Relaxed structures from a DFT study of these cases:
- the reaction C8H17S* → C8H17* + S* at a full inhibitor layer of 1-octanethiol (bound by OctSH → C8H17S* + ½ H2; 6.1 per nm²) on bare Cu(111)
- the reaction C8H17S* → C8H16 + SH* at a full inhibitor layer of 1-octanethiol (bound by OctSH → C8H17S* + ½ H2; 6.1 per nm²) on bare Cu(111)

They can include metastable forms and reference structures, such as a clean host or a free molecule. Learned potentials proposed many of the starting structures, and made any amorphous part.

A slab (C72Cu108H153S9), relaxed in r2SCAN+rVV10 with the first 54 atoms held:
342
Lattice="13.0813 0 0 -6.5407 11.3288 0 0 0 35" pbc="T T F"
Cu 2.907 0 6
Cu 7.267 0 6
Cu 11.628 0 6
Cu 0.727 1.259 6
Cu 5.087 1.259 6
Cu 9.448 1.259 6
Cu -1.454 2.518 6
Cu 2.907 2.518 6
Cu 7.267 2.518 6
Cu 0.727 3.776 6
Cu 5.087 3.776 6
Cu 9.448 3.776 6
Cu -1.454 5.035 6
Cu 2.907 5.035 6
Cu 7.267 5.035 6
Cu -3.634 6.294 6
Cu 0.727 6.294 6
Cu 5.087 6.294 6
Cu -1.454 7.553 6
Cu 2.907 7.553 6
Cu 7.267 7.553 6
Cu -3.634 8.811 6
Cu 0.727 8.811 6
Cu 5.087 8.811 6
Cu -5.814 10.07 6
Cu -1.453 10.07 6
Cu 2.907 10.07 6
Cu 1.454 0 8.055
Cu 5.814 0 8.055
Cu 10.174 0 8.055
Cu -0.727 1.259 8.055
Cu 3.634 1.259 8.055
Cu 7.994 1.259 8.055
Cu 1.454 2.518 8.055
Cu 5.814 2.518 8.055
Cu 10.174 2.518 8.055
Cu -0.727 3.776 8.055
Cu 3.634 3.776 8.055
Cu 7.994 3.776 8.055
Cu -2.907 5.035 8.055
Cu 1.454 5.035 8.055
Cu 5.814 5.035 8.055
Cu -0.727 6.294 8.055
Cu 3.634 6.294 8.055
Cu 7.994 6.294 8.055
Cu -2.907 7.553 8.055
Cu 1.454 7.553 8.055
Cu 5.814 7.553 8.055
Cu -5.087 8.811 8.055
Cu -0.727 8.811 8.055
Cu 3.634 8.811 8.055
Cu -2.907 10.07 8.055
Cu 1.454 10.07 8.055
Cu 5.814 10.07 8.055
Cu 2.165 1.25 10.134
Cu 6.525 1.25 10.134
Cu 10.886 1.25 10.134
Cu -0.004 2.517 10.095
Cu 4.356 2.517 10.094
Cu 8.717 2.517 10.095
Cu 2.178 3.757 10.093
Cu 6.539 3.757 10.093
Cu 10.899 3.757 10.093
Cu -0.012 5.025 10.132
Cu 4.348 5.025 10.131
Cu 8.709 5.025 10.132
Cu -2.184 6.292 10.091
Cu 2.176 6.293 10.091
Cu 6.536 6.293 10.091
Cu -0.002 7.533 10.097
Cu 4.359 7.533 10.097
Cu 8.719 7.533 10.096
Cu -2.196 8.801 10.134
Cu 2.164 8.801 10.134
Cu 6.525 8.801 10.134
Cu -4.365 10.067 10.093
Cu -0.005 10.067 10.093
Cu 4.356 10.067 10.093
Cu -2.183 11.311 10.094
Cu 2.178 11.311 10.094
Cu 6.538 11.311 10.094
Cu 0.731 1.256 12.149
Cu 5.091 1.256 12.149
Cu 9.451 1.256 12.15
Cu -1.445 2.561 12.146
Cu 2.916 2.561 12.146
Cu 7.275 2.561 12.147
Cu 0.737 3.727 12.148
Cu 5.098 3.727 12.147
Cu 9.458 3.727 12.148
Cu -1.441 5.029 12.138
Cu 2.919 5.029 12.139
Cu 7.28 5.029 12.139
Cu -3.623 6.329 12.149
Cu 0.737 6.329 12.15
Cu 5.098 6.329 12.15
Cu -1.447 7.494 12.143
Cu 2.914 7.494 12.144
Cu 7.275 7.494 12.143
Cu -5.81 10.114 12.143
Cu -1.45 10.114 12.142
Cu 2.91 10.114 12.142
Cu -3.629 11.273 12.142
Cu 0.73 11.273 12.141
Cu 5.091 11.273 12.142
Cu -3.631 8.803 12.151
Cu 0.729 8.803 12.151
Cu 5.09 8.803 12.151
S 7.921 1.25 13.911
S 3.559 1.251 13.911
S 12.281 1.251 13.91
S 1.435 5.024 13.922
S 5.795 5.025 13.922
S 10.155 5.026 13.922
S -0.811 8.803 13.908
S 3.549 8.801 13.909
S 7.909 8.801 13.909
H -1.1 4.132 15.215
H 3.26 4.133 15.218
H 7.623 4.138 15.217
H -1.095 5.902 15.218
H 3.267 5.903 15.217
H 7.623 5.908 15.218
H 0.991 0.397 15.275
H 5.353 0.396 15.272
H 9.714 0.399 15.277
H 0.943 2.167 15.29
H 5.304 2.166 15.289
H 9.666 2.169 15.288
C -1.728 5.018 15.336
C 2.633 5.02 15.336
C 6.993 5.023 15.336
H -3.44 7.875 15.297
H 0.925 7.88 15.296
H 5.282 7.872 15.296
H -3.389 9.645 15.288
H 5.332 9.642 15.29
H 0.969 9.651 15.289
C 0.333 1.263 15.373
C 4.693 1.262 15.372
C 9.055 1.266 15.372
C -4.05 8.779 15.378
C 0.311 8.782 15.378
C 4.672 8.776 15.378
H 3.151 7.953 16.65
C -4.877 8.81 16.65
C -0.516 8.808 16.649
C 3.844 8.804 16.649
H 3.254 0.326 16.657
H 7.611 0.336 16.657
H 11.973 0.329 16.659
C -0.484 1.231 16.65
C 3.878 1.228 16.65
C 8.239 1.235 16.65
H -1.182 2.077 16.656
H 3.18 2.075 16.659
H 7.545 2.085 16.657
H 5.581 4.147 16.692
H 9.94 4.145 16.69
H 1.215 4.152 16.69
C -2.48 5.019 16.651
C 1.88 5.024 16.651
C 6.24 5.023 16.652
H -3.139 5.895 16.69
H 1.224 5.902 16.69
H 5.579 5.897 16.69
H -1.207 7.956 16.65
H 7.508 7.963 16.65
H -5.502 9.712 16.653
H -1.147 9.706 16.651
H 3.215 9.703 16.652
H -0.902 4.141 17.835
H 3.455 4.141 17.836
H 7.822 4.152 17.835
H -0.9 5.892 17.835
H 3.464 5.892 17.834
H 7.817 5.903 17.835
H 1.08 0.428 17.901
H 5.441 0.42 17.9
H 9.796 0.421 17.902
C 0.375 1.269 17.909
C 4.738 1.263 17.908
C 9.098 1.268 17.909
H 0.995 2.175 17.903
H 5.359 2.168 17.904
H 9.724 2.169 17.904
C -1.562 5.018 17.87
C 2.799 5.02 17.87
C 7.159 5.026 17.87
H -3.406 7.869 17.915
H 0.962 7.879 17.914
H 5.32 7.87 17.914
C -4.027 8.774 17.915
C 0.333 8.779 17.915
C 4.693 8.771 17.915
H -3.324 9.616 17.912
H 1.029 9.628 17.912
H 5.391 9.618 17.912
H 3.288 0.318 19.187
H 7.642 0.333 19.188
H 12.01 0.322 19.189
C -0.453 1.229 19.186
C 3.909 1.224 19.186
C 8.268 1.234 19.186
H -1.161 2.069 19.187
H 3.203 2.065 19.187
H 7.569 2.08 19.187
H 5.722 4.146 19.206
H 10.078 4.145 19.205
H 1.352 4.155 19.205
C -2.339 5.019 19.179
C 2.022 5.024 19.18
C 6.382 5.023 19.18
H -3.003 5.893 19.204
H 1.362 5.902 19.205
H 5.713 5.894 19.204
H -1.203 7.963 19.183
H 3.156 7.958 19.184
H 7.511 7.973 19.183
C -4.865 8.814 19.186
C -0.506 8.811 19.186
C 3.855 8.804 19.186
H -5.485 9.72 19.184
H -1.135 9.711 19.183
H 3.228 9.706 19.185
H 1.006 2.179 20.45
H -0.795 4.144 20.401
H 3.561 4.143 20.402
H 7.931 4.159 20.401
C -1.458 5.019 20.422
C 2.902 5.021 20.422
C 7.262 5.029 20.422
H -0.796 5.894 20.401
H 3.568 5.893 20.402
H 7.918 5.909 20.402
H 1.095 0.433 20.452
H 5.453 0.422 20.453
H 9.808 0.423 20.453
C 0.387 1.272 20.455
C 4.748 1.264 20.455
C 9.108 1.269 20.455
H 5.371 2.168 20.45
H 9.737 2.169 20.45
H -3.412 7.867 20.459
H 0.958 7.881 20.458
H 5.316 7.869 20.459
C -4.033 8.773 20.46
C 0.327 8.779 20.459
C 4.688 8.77 20.46
H -3.325 9.613 20.46
H 1.024 9.627 20.459
H 5.389 9.616 20.46
H 3.296 0.326 21.738
H 7.649 0.343 21.738
H 12.019 0.33 21.739
C -0.438 1.234 21.734
C 3.922 1.228 21.733
C 8.282 1.24 21.733
H -1.141 2.077 21.741
H 3.222 2.074 21.739
H 7.589 2.091 21.74
H 5.807 4.142 21.736
H 10.162 4.143 21.736
H 1.437 4.151 21.737
C -2.257 5.018 21.718
C 2.103 5.023 21.718
C 6.464 5.022 21.719
H -2.923 5.891 21.735
H 1.44 5.898 21.735
H 5.792 5.89 21.736
H -1.196 7.956 21.739
H 3.161 7.953 21.739
H 7.515 7.969 21.74
C -4.864 8.813 21.735
C -0.504 8.808 21.734
C 3.857 8.802 21.735
H -5.487 9.717 21.737
H -1.138 9.705 21.738
H 3.226 9.701 21.737
H -0.723 4.151 22.947
H 3.634 4.151 22.948
H 8.002 4.162 22.948
H -0.73 5.897 22.947
H 3.632 5.898 22.948
H 7.985 5.909 22.949
H 1.112 0.426 22.982
H 5.467 0.414 22.983
H 9.822 0.414 22.982
C 0.412 1.27 22.996
C 4.772 1.262 22.996
C 9.133 1.266 22.996
H 1.039 2.17 22.98
H 5.403 2.159 22.978
H 9.77 2.158 22.98
C -1.389 5.021 22.969
C 2.971 5.023 22.97
C 7.331 5.029 22.97
H -3.392 7.876 22.986
H 0.98 7.889 22.984
H 5.335 7.877 22.987
C -4.018 8.777 23
C 0.344 8.782 22.999
C 4.703 8.773 23
H -3.317 9.62 22.986
H 1.034 9.634 22.985
H 5.398 9.621 22.986
H 3.336 0.336 24.337
H 7.69 0.348 24.335
H 12.062 0.335 24.335
C -0.405 1.238 24.28
C 3.954 1.237 24.28
C 8.315 1.244 24.28
H -1.081 2.096 24.338
H 3.281 2.098 24.334
H 7.649 2.11 24.337
H 1.522 4.138 24.324
H 5.887 4.133 24.322
H 10.247 4.132 24.324
C -2.195 5.018 24.261
C 2.164 5.021 24.261
C 6.524 5.02 24.261
H -2.848 5.893 24.321
H 1.512 5.898 24.321
H 5.869 5.894 24.323
H -1.146 7.943 24.336
H 3.211 7.941 24.338
H 7.563 7.957 24.337
C -4.838 8.811 24.282
C -0.475 8.805 24.282
C 3.883 8.802 24.282
H -5.448 9.717 24.336
H -1.095 9.704 24.338
H 3.265 9.702 24.335
H -1.545 5.024 25.138
H 2.812 5.027 25.139
H 7.173 5.026 25.139
H 0.237 1.259 25.163
H 4.596 1.258 25.163
H 8.957 1.257 25.163
H -4.198 8.787 25.167
H 0.166 8.786 25.166
H 4.523 8.784 25.167

A slab (C64Cu108H137S9), relaxed in r2SCAN+rVV10 with the first 54 atoms held:
318
Lattice="13.0813 0 0 -6.5407 11.3288 0 0 0 35" pbc="T T F"
Cu 2.907 0 6
Cu 7.267 0 6
Cu 11.628 0 6
Cu 0.727 1.259 6
Cu 5.087 1.259 6
Cu 9.448 1.259 6
Cu -1.454 2.518 6
Cu 2.907 2.518 6
Cu 7.267 2.518 6
Cu 0.727 3.776 6
Cu 5.087 3.776 6
Cu 9.448 3.776 6
Cu -1.454 5.035 6
Cu 2.907 5.035 6
Cu 7.267 5.035 6
Cu -3.634 6.294 6
Cu 0.727 6.294 6
Cu 5.087 6.294 6
Cu -1.454 7.553 6
Cu 2.907 7.553 6
Cu 7.267 7.553 6
Cu -3.634 8.811 6
Cu 0.727 8.811 6
Cu 5.087 8.811 6
Cu -5.814 10.07 6
Cu -1.453 10.07 6
Cu 2.907 10.07 6
Cu 1.454 0 8.055
Cu 5.814 0 8.055
Cu 10.174 0 8.055
Cu -0.727 1.259 8.055
Cu 3.634 1.259 8.055
Cu 7.994 1.259 8.055
Cu 1.454 2.518 8.055
Cu 5.814 2.518 8.055
Cu 10.174 2.518 8.055
Cu -0.727 3.776 8.055
Cu 3.634 3.776 8.055
Cu 7.994 3.776 8.055
Cu -2.907 5.035 8.055
Cu 1.454 5.035 8.055
Cu 5.814 5.035 8.055
Cu -0.727 6.294 8.055
Cu 3.634 6.294 8.055
Cu 7.994 6.294 8.055
Cu -2.907 7.553 8.055
Cu 1.454 7.553 8.055
Cu 5.814 7.553 8.055
Cu -5.087 8.811 8.055
Cu -0.727 8.811 8.055
Cu 3.634 8.811 8.055
Cu -2.907 10.07 8.055
Cu 1.454 10.07 8.055
Cu 5.814 10.07 8.055
Cu 2.152 1.239 10.111
Cu 6.526 1.248 10.137
Cu 10.88 1.251 10.139
Cu -0.009 2.517 10.09
Cu 4.367 2.512 10.094
Cu 8.716 2.517 10.094
Cu 2.177 3.757 10.083
Cu 6.541 3.759 10.096
Cu 10.899 3.756 10.095
Cu -0.014 5.025 10.133
Cu 4.346 5.026 10.134
Cu 8.707 5.029 10.133
Cu -2.185 6.292 10.092
Cu 2.179 6.287 10.099
Cu 6.538 6.295 10.092
Cu 0.001 7.532 10.093
Cu 4.36 7.535 10.093
Cu 8.721 7.541 10.096
Cu -2.194 8.802 10.13
Cu 2.169 8.8 10.132
Cu 6.528 8.805 10.13
Cu -4.358 10.082 10.108
Cu -0.002 10.069 10.092
Cu 4.357 10.071 10.094
Cu -2.185 11.314 10.117
Cu 2.178 11.309 10.096
Cu 6.533 11.308 10.093
Cu 0.713 1.257 12.139
Cu 2.907 2.501 12.086
Cu 0.743 3.711 12.14
Cu 5.081 3.712 12.148
Cu 9.458 3.726 12.141
Cu -1.444 5.025 12.145
Cu 7.273 5.035 12.145
Cu 0.736 6.325 12.148
Cu 5.093 6.336 12.142
Cu -3.627 6.35 12.147
Cu -1.445 7.495 12.136
Cu 2.916 7.482 12.144
Cu 7.274 7.504 12.14
Cu -3.624 8.835 12.148
Cu 0.74 8.798 12.144
Cu 5.095 8.809 12.143
Cu -5.808 10.124 12.143
Cu -1.445 10.108 12.138
Cu 2.92 10.11 12.146
Cu 0.745 11.266 12.146
Cu 2.897 0.017 12.202
Cu 5.119 1.264 12.178
Cu 9.436 1.254 12.162
Cu -1.449 2.554 12.158
Cu 7.285 2.57 12.15
Cu 2.911 4.993 12.158
Cu 5.091 11.284 12.151
S 7.847 1.256 13.931
S 12.263 1.258 13.941
S 1.377 5.026 13.922
S 5.745 5.027 13.9
S 10.114 5.048 13.904
S -0.784 8.806 13.898
S 3.572 8.789 13.904
S 7.927 8.815 13.9
S 3.897 0.91 14.094
H 3.251 2.082 14.334
H 1.127 0.453 15.133
H 1.036 2.228 15.135
H 9.677 0.4 15.249
H 9.667 2.169 15.224
H 7.556 4.156 15.226
H 1.003 9.753 15.203
C 0.462 1.308 15.28
C 9.039 1.282 15.347
H -1.185 4.24 15.3
H 3.197 4.26 15.32
H 7.476 5.925 15.301
H -1.228 6.011 15.259
H 3.109 6.022 15.265
H -3.386 7.94 15.276
H 5.321 7.861 15.273
H 0.973 7.984 15.314
H 5.368 9.632 15.264
H -3.387 9.714 15.263
C 6.884 5.007 15.359
C -1.84 5.111 15.369
C 2.515 5.111 15.381
C -4.018 8.828 15.361
C 4.711 8.764 15.362
C 0.356 8.886 15.355
C -0.226 1.281 16.631
H 5.514 3.975 16.645
C 6.079 4.916 16.641
C -2.657 5.117 16.647
H -3.338 5.977 16.642
C -4.83 8.844 16.641
C 3.902 8.795 16.645
C -0.449 8.981 16.637
H -5.509 9.705 16.628
H -1.034 9.908 16.627
H 7.612 0.423 16.704
H 12.224 0.386 16.697
C 8.274 1.296 16.659
H -0.911 2.136 16.703
H 7.615 2.172 16.687
H 1.032 4.234 16.657
H 9.785 4.227 16.67
C 1.701 5.103 16.66
H 5.334 5.721 16.659
H 1.048 5.983 16.682
H 3.207 7.948 16.659
H 7.609 7.955 16.679
H -1.176 8.16 16.67
H 3.277 9.696 16.655
H 1.386 2.193 17.745
H 1.416 0.44 17.755
H 9.863 0.43 17.837
C 0.743 1.305 17.809
H 9.861 2.181 17.826
C 9.199 1.305 17.872
H 3.209 4.18 17.894
H 7.699 4.205 17.879
H -1.107 4.298 17.901
C 6.947 5.004 17.892
C 2.568 5.07 17.914
C -1.79 5.157 17.901
H 3.25 5.931 17.913
H 7.512 5.945 17.88
H -1.15 6.048 17.88
H 5.4 7.861 17.886
H -3.265 8.05 17.892
H 1.008 7.997 17.885
C 4.772 8.762 17.896
C -3.958 8.901 17.89
C 0.426 8.928 17.886
H 5.468 9.611 17.883
H 1.163 9.74 17.858
H -3.329 9.8 17.857
C 0 1.303 19.139
H 7.777 0.439 19.235
H 12.424 0.423 19.181
C 8.439 1.313 19.193
H -0.672 2.171 19.176
H 7.779 2.19 19.227
H 5.58 3.97 19.195
H 1.06 4.22 19.19
H 9.827 4.257 19.192
C 6.135 4.918 19.178
C -2.614 5.148 19.182
C 1.744 5.079 19.194
H 5.373 5.708 19.178
H -3.3 6.005 19.18
H 1.1 5.968 19.205
H 3.255 7.951 19.191
H 7.671 7.996 19.193
H -1.133 8.216 19.184
C 3.953 8.799 19.179
C -4.775 8.891 19.175
C -0.383 9.017 19.174
H -5.466 9.744 19.172
H 3.324 9.698 19.18
H -0.95 9.957 19.182
H 1.563 0.441 20.347
H 1.554 2.194 20.339
H 10.013 0.442 20.377
C 0.898 1.314 20.369
C 9.35 1.318 20.413
H 10.014 2.192 20.371
H 7.739 4.242 20.444
H -1.084 4.317 20.443
C 6.979 5.033 20.439
C -1.767 5.176 20.446
H 7.539 5.978 20.417
H -1.123 6.066 20.435
H 5.44 7.881 20.437
H 1.039 7.988 20.419
H -3.229 8.081 20.432
C 4.802 8.776 20.442
C -3.924 8.931 20.437
C 0.468 8.925 20.433
H 5.492 9.63 20.43
H 1.217 9.727 20.428
H -3.293 9.83 20.425
H 3.228 4.157 20.452
C 2.589 5.049 20.459
H 3.276 5.905 20.455
H 12.518 0.44 21.684
C 0.1 1.316 21.666
C 8.593 1.323 21.734
H -0.567 2.189 21.679
H 1.082 4.214 21.75
H 9.852 4.27 21.738
C 6.167 4.96 21.725
C 1.765 5.074 21.738
C -2.588 5.161 21.728
H 5.411 5.755 21.724
H -3.274 6.018 21.734
H 1.12 5.962 21.739
H 3.295 7.954 21.741
H 7.702 8.008 21.725
H -1.091 8.197 21.725
C 3.984 8.807 21.725
C -4.743 8.902 21.72
C -0.343 9 21.72
H 3.348 9.701 21.728
H -5.434 9.755 21.731
H -0.914 9.938 21.74
H 7.929 0.449 21.778
H 7.933 2.201 21.773
H 5.607 4.016 21.751
H 1.62 0.448 22.914
H 10.169 0.45 22.906
C 0.958 1.322 22.924
H 1.616 2.199 22.909
H 10.17 2.198 22.904
H 7.593 6.011 22.94
H 1.094 7.972 22.943
C 9.508 1.324 22.952
H 3.256 4.174 22.997
H -1.054 4.322 22.972
H 7.769 4.275 22.982
C 2.615 5.064 23.002
C 7.021 5.077 22.981
C -1.732 5.183 22.987
H 3.3 5.92 22.977
H -1.085 6.068 22.965
H 5.488 7.907 22.966
H -3.197 8.073 22.957
C 4.842 8.793 22.983
C -3.89 8.923 22.98
C 0.513 8.901 22.976
H 1.253 9.709 22.97
H 5.523 9.652 22.96
H -3.257 9.818 22.972
H 12.559 0.442 24.245
C 0.124 1.322 24.199
H -0.525 2.202 24.242
C 8.746 1.326 24.27
H 8.103 2.207 24.35
H 5.654 4.09 24.346
H 9.917 4.275 24.341
C 6.215 5.026 24.27
C 1.794 5.102 24.283
C -2.544 5.173 24.274
H 5.491 5.845 24.316
H -3.214 6.036 24.326
H 1.169 5.998 24.325
H 3.362 7.954 24.333
H 7.758 7.98 24.311
H -1.01 8.13 24.318
C 4.032 8.816 24.272
C -4.707 8.882 24.265
C -0.295 8.956 24.265
H -5.38 9.74 24.33
H 3.413 9.715 24.332
H -0.864 9.886 24.332
H 8.104 0.445 24.353
H 1.129 4.237 24.35
H 0.75 1.325 25.093
H 9.423 1.328 25.127
H 6.859 5.101 25.149
H -4.065 8.893 25.148
H 0.351 8.894 25.144
H 2.434 5.099 25.168
H -1.898 5.198 25.154
H 4.681 8.798 25.151

A molecule (C8H16), relaxed in r2SCAN+rVV10:
24
C8H16
C -1.36 0.787 3.78
C -0.247 0.794 2.741
C -0.711 0.306 1.374
C 0.393 0.31 0.325
C -0.07 -0.187 -1.037
C 1.046 -0.181 -2.085
C 0.575 -0.632 -3.428
C 1.036 -1.69 -4.085
H -1.008 1.137 4.751
H -1.763 -0.22 3.914
H -2.186 1.432 3.472
H 0.159 1.806 2.642
H 0.582 0.166 3.084
H -1.542 0.932 1.029
H -1.116 -0.708 1.471
H 1.227 -0.312 0.674
H 0.794 1.326 0.224
H -0.902 0.434 -1.39
H -0.467 -1.204 -0.944
H 1.441 0.84 -2.161
H 1.872 -0.816 -1.75
H -0.223 -0.041 -3.874
H 0.644 -1.974 -5.053
H 1.828 -2.307 -3.673
